Relaxed point defects in AsLiBeB5 (C2/m)

Each is one defect in a periodic cell, named by the atoms that it adds and removes. Nearby atoms may have rearranged, and its site needn't be the most stable one. Unless it was free, the lattice is the bulk crystal's, which may come from another functional.

Ge in place of one As atom (As11B60Be12GeLi12, charge +1, atomic moments summing to 1.4 μB), loosely relaxed in r2SCAN+rVV10:
96
Lattice="-5.1456 -3.0698 8.6243 0.5499 6.1396 8.5907 -5.6955 9.2094 0.0336" pbc="T T T"
B -0.816 1.439 0.341
As -1.817 3.085 1.005
B -0.964 0.004 1.369
Li -3.613 6.181 1.437
B -5.151 8.219 1.438
Li -3.687 3.061 2.823
B -5.028 5.133 2.891
B -5.03 7.153 2.897
Be -0.972 3.077 2.967
As -1.682 0.002 3.34
B -3.781 6.145 3.787
B -0.606 1.633 4.087
B -6.3 7.584 4.112
B -4.549 4.706 4.539
B -4.553 7.59 4.544
B -4.554 1.449 4.554
B -4.556 10.845 4.554
B -1.376 3.081 4.839
B -7.068 6.146 4.872
As -3.477 3.082 5.281
As -3.476 9.219 5.291
Be -4.186 0.006 5.673
B -0.128 4.096 5.731
Be -4.182 6.147 5.657
B -5.819 5.13 5.752
Li -1.469 6.158 5.809
B -5.819 7.165 5.756
Li -7.178 9.222 5.838
B -5.835 11.278 5.769
B -5.698 2.097 7.227
Li -1.541 3.15 7.197
B -5.691 4.056 7.206
B -0.006 5.161 7.198
Li -7.159 6.128 7.245
B -5.69 8.238 7.206
B -5.701 10.198 7.228
B -4.181 3.076 7.257
B -4.184 9.219 7.257
As -3.343 0.014 7.639
As -3.33 6.147 7.616
Be -1.281 6.151 8.241
B -4.338 -1.628 8.301
B -4.342 1.661 8.298
Be -6.991 3.081 8.267
B -4.327 4.509 8.276
B -4.328 7.787 8.274
Be -6.991 9.207 8.275
B -4.345 10.633 8.303
B -5.942 4.501 8.912
B -5.935 7.788 8.919
B -5.964 1.656 8.964
Be -3.32 3.082 8.98
Be -9.05 6.141 9.028
Be -3.317 9.206 8.981
B -5.963 10.633 8.973
B -5.965 13.92 8.956
As -6.963 12.282 9.625
Ge -6.898 6.147 9.677
B -4.596 2.083 10.02
B -6.106 3.089 9.991
B -4.609 4.088 10.013
Li -3.076 6.115 10.021
B -4.604 8.205 10.014
B -6.1 9.205 9.995
B -4.596 10.203 10.027
B -10.296 7.131 10.07
Li -8.744 9.061 10.068
Li -3.141 3.075 11.416
B -4.473 1.015 11.486
B -4.503 5.147 11.496
Li -8.834 6.13 11.461
B -4.494 7.138 11.498
B -10.182 8.196 11.532
Be -6.119 12.284 11.586
Be -6.142 6.15 11.676
As -6.821 3.072 11.968
As -6.82 9.208 11.969
B -3.24 6.141 12.388
B -8.929 9.213 12.42
B -5.748 1.447 12.705
B -5.755 4.698 12.735
B -5.75 7.593 12.736
B -5.746 10.843 12.699
B -4.009 4.704 13.145
B -9.699 10.659 13.172
B -6.519 6.15 13.505
As -8.622 12.29 13.913
Be -9.337 9.216 14.294
B -5.273 5.134 14.376
B -5.27 7.166 14.375
Li -6.63 9.22 14.427
B -5.151 4.07 15.834
Li -6.678 6.155 15.834
B -9.335 12.286 15.887
As -8.494 9.207 16.258
B -9.489 10.849 16.916

Ge in place of one As atom (As31B160Be32GeLi32, charge -1), relaxed in r2SCAN+rVV10:
256
Lattice="10.8411 0 -8.6578 11.9409 0 8.5236 0.5499 -12.2792 8.5907" pbc="T T T"
B 11.394 -0.999 -7.263
B 9.892 0.001 -7.292
B 11.503 -2.074 -5.799
Li 12.823 -0.004 -5.804
As 9.171 -0.001 -5.323
B 12.745 -3.073 -4.906
B 7.064 0.001 -4.866
B 10.238 -4.515 -4.576
B 10.245 -1.638 -4.582
B 11.989 -1.62 -4.159
B 11.978 -4.511 -4.141
B 15.165 -0.001 -3.85
B 9.463 -3.074 -3.824
As 7.357 -3.071 -3.364
Ge 13.074 0.001 -3.389
Be 18.067 0 -3.064
Be 12.349 -3.054 -3.035
B 16.426 -0.998 -2.959
Be 6.66 0 -2.994
B 10.71 -4.078 -2.924
Li 15.053 -3.01 -2.883
B 10.713 -2.058 -2.933
B 5.016 -1.007 -2.892
Li 9.375 -6.128 -2.848
B 10.83 -7.13 -1.453
Li 14.99 -6.12 -1.496
B 10.83 -5.142 -1.454
B 16.524 -4.058 -1.492
B 18.031 -3.07 -1.459
Li 9.315 -3.036 -1.462
B 16.531 -2.071 -1.491
Li 14.892 0.001 -1.549
B 12.334 -6.138 -1.423
B 6.639 -3.07 -1.394
B 5.135 -2.075 -1.421
B 10.841 -0.988 -1.449
B 12.361 -0.001 -1.419
As 13.2 -3.065 -1.063
As 18.902 0.001 -1.092
As 7.508 -6.14 -1.031
As 7.513 0.001 -1.033
Be 15.255 -3.065 -0.457
Be 20.955 0.001 -0.484
B 12.205 -10.846 -0.394
B 12.2 -7.571 -0.396
Be 9.561 -6.136 -0.42
B 12.204 -4.703 -0.397
B 6.506 -4.503 -0.366
B 17.896 -4.503 -0.433
Be 3.867 -3.068 -0.384
B 6.509 -1.635 -0.367
B 17.9 -1.635 -0.432
B 12.2 -1.428 -0.386
Be 9.566 0 -0.418
B 16.266 -4.502 0.231
B 16.27 -1.634 0.232
B 10.574 -10.845 0.27
B 10.57 -7.57 0.268
Be 13.211 -6.138 0.291
B 10.572 -4.703 0.267
B 4.876 -4.503 0.301
Be 7.519 -3.071 0.32
Be 18.909 -3.071 0.255
B 4.878 -1.633 0.302
B 10.571 -1.433 0.275
Be 13.207 0 0.302
Be 1.824 0 0.368
As 9.57 -9.208 0.932
As 15.264 -6.138 0.898
As 9.57 -3.069 0.937
As 20.962 -3.071 0.864
As 15.266 0.001 0.887
As 3.875 0 0.978
B 11.944 -11.281 1.327
Li 13.475 -9.224 1.341
B 11.94 -7.127 1.326
B 10.437 -6.135 1.294
B 11.943 -5.144 1.324
B 17.639 -4.064 1.289
B 4.747 -3.068 1.33
Li 13.466 -3.059 1.325
B 16.136 -3.068 1.258
B 17.641 -2.076 1.289
B 11.942 -0.994 1.335
B 10.438 0 1.302
Li 19.182 -0.004 1.302
B 6.248 -8.215 1.357
Li 7.78 -6.142 1.364
B 6.25 -4.063 1.356
Li 2.083 -3.065 1.408
B 6.253 -2.075 1.355
Li 7.789 -0.004 1.364
Li 7.712 -9.213 2.75
Li 13.399 -6.149 2.719
Li 19.102 -3.07 2.682
Li 13.41 -0.002 2.713
B 12.055 -10.205 2.791
B 12.058 -8.191 2.791
B 6.367 -7.147 2.828
B 17.758 -7.15 2.761
B 6.367 -5.129 2.828
B 17.757 -5.132 2.76
B 12.064 -4.077 2.797
Li 7.704 -3.067 2.751
Be 21.807 -3.078 2.83
B 12.063 -2.06 2.801
B 6.38 -1.008 2.826
B 17.759 -1.008 2.76
Be 10.417 -9.2 2.896
Be 4.726 -6.136 2.929
Be 16.117 -6.142 2.862
B 0.666 -4.088 2.858
Be 10.422 -3.068 2.901
Be 4.735 0.001 2.94
Be 16.116 0.001 2.856
As 15.414 -9.214 3.231
As 21.108 -6.144 3.199
As 15.415 -3.07 3.229
As 9.718 -6.134 3.266
As 4.024 -3.064 3.301
As 9.726 0 3.27
B 13.295 -9.205 3.685
B 7.611 -6.137 3.727
B 19.002 -6.14 3.659
B 13.31 -3.069 3.696
B 5.096 -10.838 4.045
B 16.506 -10.845 3.985
B 10.795 -10.64 4.009
B 10.789 -7.763 4.014
B 5.095 -7.578 4.046
B 16.485 -7.584 3.978
B 5.095 -4.694 4.045
B 16.486 -4.701 3.978
B 10.794 -4.509 4.016
B 10.795 -1.629 4.019
B 16.487 -1.44 3.978
B 5.116 -1.434 4.051
B 18.244 -10.839 4.413
B 12.538 -10.66 4.432
B 12.529 -7.769 4.449
B 18.226 -7.581 4.414
B 18.225 -4.7 4.413
B 18.227 -1.44 4.412
B 6.836 -10.838 4.48
B 6.834 -7.579 4.481
B 6.836 -4.697 4.481
B 12.535 -4.511 4.45
B 12.534 -1.63 4.452
B 6.854 -1.44 4.479
B 15.71 -6.143 4.733
B 15.71 0 4.732
B 10.013 -9.205 4.766
B 4.319 -6.136 4.8
B 10.019 -3.072 4.772
As 7.908 -9.207 5.228
As 19.304 -9.21 5.161
As 13.603 -6.144 5.197
As 7.915 -3.069 5.227
As 13.606 0.001 5.197
As 2.212 -6.136 5.264
Be 18.595 -6.14 5.53
B 16.975 -11.282 5.632
Be 1.513 -9.208 5.636
Be 12.899 -9.226 5.555
B 22.654 -8.199 5.601
B 16.955 -7.153 5.631
Be 7.204 -6.139 5.598
B 16.954 -5.132 5.632
Be 12.905 -3.071 5.569
Li 9.961 -12.276 5.737
B 5.565 -11.271 5.698
B 11.263 -10.221 5.658
Li 15.605 -9.259 5.708
B 11.26 -8.201 5.666
B 5.563 -7.146 5.699
Li 9.926 -6.147 5.743
B 5.564 -5.126 5.698
B 11.264 -4.08 5.669
Li 15.616 -3.067 5.711
B 11.263 -2.062 5.671
Li 4.225 -9.206 5.778
B 11.391 -11.29 7.141
B 17.08 -10.207 7.1
Li 9.866 -9.233 7.129
B 18.581 -9.209 7.132
Li 21.239 -9.204 7.064
B 17.075 -8.22 7.099
B 11.38 -7.136 7.137
Li 15.541 -6.148 7.095
B 11.38 -5.148 7.138
B 17.074 -4.063 7.103
Li 9.848 -3.065 7.131
B 11.382 -0.993 7.14
Li 4.159 -12.274 7.174
B 5.684 -10.203 7.17
B 7.188 -9.209 7.197
B 5.684 -8.214 7.17
B 12.884 -6.142 7.168
B 12.888 0 7.171
As 13.75 -9.215 7.527
As 13.754 -3.071 7.533
As 2.363 -9.208 7.599
As 8.058 -6.14 7.56
Be 15.805 -9.213 8.134
B 12.75 -10.851 8.205
B 7.057 -10.643 8.224
B 18.449 -10.643 8.159
Be 4.416 -9.21 8.207
B 7.057 -7.776 8.225
B 18.447 -7.776 8.158
B 12.753 -7.577 8.194
Be 10.111 -6.142 8.171
B 12.751 -4.708 8.195
B 12.753 -1.433 8.197
B 16.819 -10.644 8.822
Be 19.458 -9.208 8.846
B 16.816 -7.777 8.822
B 11.121 -10.846 8.866
B 5.427 -10.645 8.893
Be 8.068 -9.208 8.911
B 5.427 -7.775 8.892
B 11.121 -7.576 8.858
Be 13.762 -6.142 8.881
B 11.121 -4.709 8.859
B 11.123 -1.433 8.861
As 10.119 -9.209 9.528
As 15.814 -6.139 9.489
B 16.685 -9.21 9.849
B 12.492 -11.285 9.926
B 6.802 -10.204 9.946
B 18.19 -10.203 9.88
B 5.297 -9.21 9.921
Li 14.017 -9.229 9.916
B 6.8 -8.216 9.946
B 12.492 -7.135 9.915
B 10.987 -6.143 9.885
B 12.491 -5.152 9.916
Li 8.33 -6.146 9.955
Li 8.254 -9.216 11.342
Li 13.949 -6.134 11.31
B 6.929 -11.27 11.418
B 18.308 -11.27 11.351
B 12.612 -10.218 11.392
B 12.614 -8.201 11.388
Be 10.972 -9.209 11.491
As 15.964 -9.208 11.821
B 8.179 -12.278 12.316
B 13.859 -9.209 12.287
B 11.343 -10.649 12.61
B 11.344 -7.769 12.606
B 13.082 -10.649 13.043
B 13.085 -7.769 13.04
B 10.568 -9.207 13.362
Li 10.471 -12.276 14.339
B 11.813 -10.217 14.261
B 11.933 -11.285 15.73

Ge in place of one As atom (As31B160Be32GeLi32, atomic moments summing to 0.7 μB), relaxed in r2SCAN+rVV10:
256
Lattice="10.8411 0 -8.6578 11.9409 0 8.5236 0.5499 -12.2792 8.5907" pbc="T T T"
B 11.389 -0.988 -7.266
B 9.885 0.001 -7.298
B 11.5 -2.074 -5.81
Li 12.855 -0.005 -5.833
As 9.155 -0.001 -5.334
B 12.763 -3.054 -4.914
B 7.061 0.001 -4.864
B 10.253 -4.501 -4.567
B 10.219 -1.631 -4.585
B 11.938 -1.604 -4.182
B 11.999 -4.482 -4.142
B 9.457 -3.066 -3.824
B 15.172 -0.001 -3.845
As 7.357 -3.073 -3.359
Ge 13.103 0 -3.337
Be 18.072 0 -3.061
Be 12.371 -3.009 -3.024
B 16.43 -1 -2.955
Be 6.66 0 -2.99
B 10.716 -4.05 -2.919
Li 15.08 -3.032 -2.88
B 10.699 -2.039 -2.927
B 5.017 -1.008 -2.889
Li 9.374 -6.131 -2.844
B 10.835 -7.126 -1.454
Li 14.999 -6.123 -1.492
B 10.838 -5.13 -1.452
B 16.529 -4.06 -1.487
B 18.034 -3.07 -1.456
Li 9.3 -3.036 -1.451
B 16.535 -2.071 -1.486
B 12.338 -6.132 -1.424
B 6.641 -3.07 -1.39
B 5.138 -2.075 -1.419
B 10.835 -0.98 -1.442
B 12.356 0 -1.4
As 13.205 -3.058 -1.055
As 18.904 0.001 -1.093
As 7.513 -6.139 -1.028
Be 15.261 -3.064 -0.454
Be 20.954 0.001 -0.487
B 12.205 -10.845 -0.394
B 12.206 -7.568 -0.398
Be 9.565 -6.13 -0.42
B 12.209 -4.699 -0.395
B 6.509 -4.504 -0.363
B 17.9 -4.504 -0.43
Be 3.869 -3.068 -0.384
B 6.511 -1.635 -0.364
B 17.904 -1.635 -0.428
B 12.198 -1.428 -0.379
Be 9.562 0.001 -0.408
B 16.269 -4.502 0.234
B 16.273 -1.634 0.236
B 10.572 -10.844 0.268
B 10.575 -7.568 0.265
Be 13.217 -6.136 0.291
B 10.577 -4.7 0.272
B 4.879 -4.503 0.303
Be 7.521 -3.071 0.324
Be 18.91 -3.072 0.257
B 4.881 -1.634 0.304
B 10.569 -1.433 0.281
Be 13.21 0 0.31
Be 1.827 0 0.366
As 9.571 -9.204 0.928
As 15.268 -6.138 0.901
As 9.571 -3.07 0.943
As 20.962 -3.075 0.86
As 15.269 -0.001 0.901
As 3.879 0 0.977
B 11.939 -11.291 1.325
Li 13.49 -9.221 1.329
B 11.946 -7.131 1.324
B 10.445 -6.136 1.296
B 11.949 -5.143 1.327
B 17.641 -4.065 1.292
B 4.751 -3.067 1.33
Li 13.479 -3.061 1.335
B 16.139 -3.068 1.261
B 17.643 -2.076 1.293
B 11.941 -0.995 1.341
B 10.439 0.001 1.309
Li 19.166 -0.004 1.296
B 6.251 -8.214 1.359
Li 7.782 -6.146 1.365
B 6.253 -4.063 1.358
Li 2.099 -3.073 1.395
B 6.256 -2.075 1.358
Li 7.792 -0.004 1.368
Li 13.41 -6.142 2.717
Li 19.097 -3.073 2.684
Li 13.409 -0.002 2.722
B 12.048 -10.205 2.781
Li 7.706 -9.21 2.752
B 12.061 -8.207 2.788
B 6.37 -7.146 2.829
B 17.763 -7.149 2.763
B 6.373 -5.13 2.829
B 17.761 -5.132 2.762
B 12.069 -4.078 2.799
Li 7.709 -3.069 2.754
Be 21.801 -3.079 2.826
B 12.065 -2.063 2.804
B 6.385 -1.007 2.829
B 17.759 -1.009 2.764
Be 10.409 -9.199 2.893
Be 4.73 -6.136 2.93
Be 16.121 -6.142 2.864
B 0.67 -4.073 2.855
Be 10.425 -3.072 2.904
Be 4.74 0 2.938
Be 16.118 0.001 2.864
As 15.423 -9.219 3.232
As 21.121 -6.139 3.204
As 15.418 -3.071 3.232
As 9.73 -6.14 3.271
As 4.036 -3.06 3.299
As 9.728 0 3.275
B 13.311 -9.226 3.678
B 7.618 -6.141 3.729
B 19.008 -6.137 3.662
B 13.314 -3.072 3.699
B 5.098 -10.838 4.049
B 16.51 -10.846 3.986
B 10.769 -10.647 4.006
B 10.803 -7.777 4.022
B 5.097 -7.576 4.049
B 16.491 -7.584 3.981
B 5.102 -4.694 4.048
B 16.488 -4.701 3.98
B 10.799 -4.513 4.019
B 10.798 -1.632 4.022
B 16.488 -1.44 3.982
B 5.121 -1.434 4.052
B 18.247 -10.839 4.415
B 12.489 -10.674 4.407
B 12.549 -7.798 4.448
B 18.233 -7.58 4.417
B 18.227 -4.7 4.415
B 18.227 -1.441 4.416
B 6.837 -10.837 4.483
B 6.835 -7.579 4.483
B 6.842 -4.698 4.483
B 12.537 -4.518 4.451
B 12.538 -1.633 4.455
B 6.857 -1.44 4.481
B 15.714 -6.145 4.735
B 15.712 0 4.737
B 10.006 -9.212 4.766
B 4.323 -6.134 4.802
B 10.022 -3.075 4.775
As 7.906 -9.204 5.233
As 19.308 -9.208 5.165
As 13.607 -6.158 5.197
As 7.917 -3.07 5.232
As 13.608 0.001 5.2
As 2.218 -6.122 5.265
Be 18.599 -6.14 5.533
B 16.979 -11.28 5.637
Be 12.921 -9.269 5.566
Be 1.518 -9.203 5.637
B 22.659 -8.194 5.604
B 16.96 -7.152 5.634
Be 7.209 -6.14 5.601
B 16.957 -5.133 5.634
Be 12.909 -3.076 5.569
Li 9.931 -12.276 5.748
B 5.567 -11.271 5.702
B 11.248 -10.24 5.664
Li 15.63 -9.237 5.711
B 11.266 -8.228 5.672
B 5.566 -7.145 5.702
Li 9.924 -6.141 5.747
B 5.569 -5.126 5.701
B 11.268 -4.084 5.671
Li 15.619 -3.067 5.712
B 11.268 -2.065 5.673
Li 4.228 -9.207 5.78
Li 15.511 -12.27 7.082
B 11.385 -11.298 7.148
B 17.085 -10.207 7.104
Li 9.851 -9.229 7.14
B 18.584 -9.209 7.135
Li 21.237 -9.2 7.062
B 17.079 -8.217 7.104
B 11.387 -7.147 7.139
Li 15.549 -6.143 7.098
B 11.385 -5.152 7.136
B 17.077 -4.064 7.105
Li 9.846 -3.067 7.129
B 11.383 -0.993 7.139
Li 4.16 -12.273 7.173
B 5.687 -10.203 7.173
B 7.19 -9.209 7.202
B 5.687 -8.214 7.173
B 12.888 -6.148 7.166
B 12.889 0 7.17
As 13.754 -9.22 7.535
As 13.757 -3.07 7.531
As 8.062 -12.278 7.563
As 2.366 -9.208 7.599
As 8.063 -6.14 7.562
Be 15.811 -9.213 8.137
B 12.748 -10.851 8.212
B 7.06 -10.643 8.228
B 18.452 -10.643 8.163
Be 4.419 -9.209 8.207
B 7.06 -7.775 8.228
B 18.451 -7.775 8.161
B 12.758 -7.58 8.196
Be 10.116 -6.147 8.171
B 12.757 -4.71 8.192
B 12.754 -1.434 8.196
B 16.822 -10.645 8.827
Be 19.46 -9.208 8.848
B 16.819 -7.775 8.825
B 11.12 -10.846 8.872
B 5.429 -10.644 8.895
Be 8.071 -9.208 8.915
B 5.43 -7.775 8.895
B 11.127 -7.578 8.863
Be 13.767 -6.143 8.881
B 11.126 -4.71 8.855
B 11.121 -1.434 8.858
As 10.121 -9.207 9.533
As 15.818 -6.138 9.491
B 12.491 -11.284 9.932
B 6.805 -10.205 9.949
B 18.192 -10.203 9.884
B 5.3 -9.21 9.921
Li 14.029 -9.228 9.925
B 16.688 -9.209 9.852
B 6.803 -8.215 9.949
B 12.499 -7.137 9.918
B 10.995 -6.141 9.887
B 12.497 -5.148 9.914
Li 8.331 -6.144 9.956
Li 8.258 -9.214 11.345
Li 13.96 -6.143 11.307
B 6.933 -11.27 11.421
B 18.308 -11.269 11.354
B 12.615 -10.215 11.395
B 12.619 -8.2 11.39
Be 10.975 -9.206 11.495
As 15.968 -9.207 11.824
B 8.182 -12.278 12.319
B 13.865 -9.205 12.29
B 11.347 -10.646 12.613
B 11.35 -7.765 12.609
B 13.087 -10.646 13.046
B 13.087 -7.76 13.042
B 10.572 -9.204 13.365
Li 10.474 -12.276 14.338
B 11.817 -10.213 14.263
B 11.934 -11.284 15.73
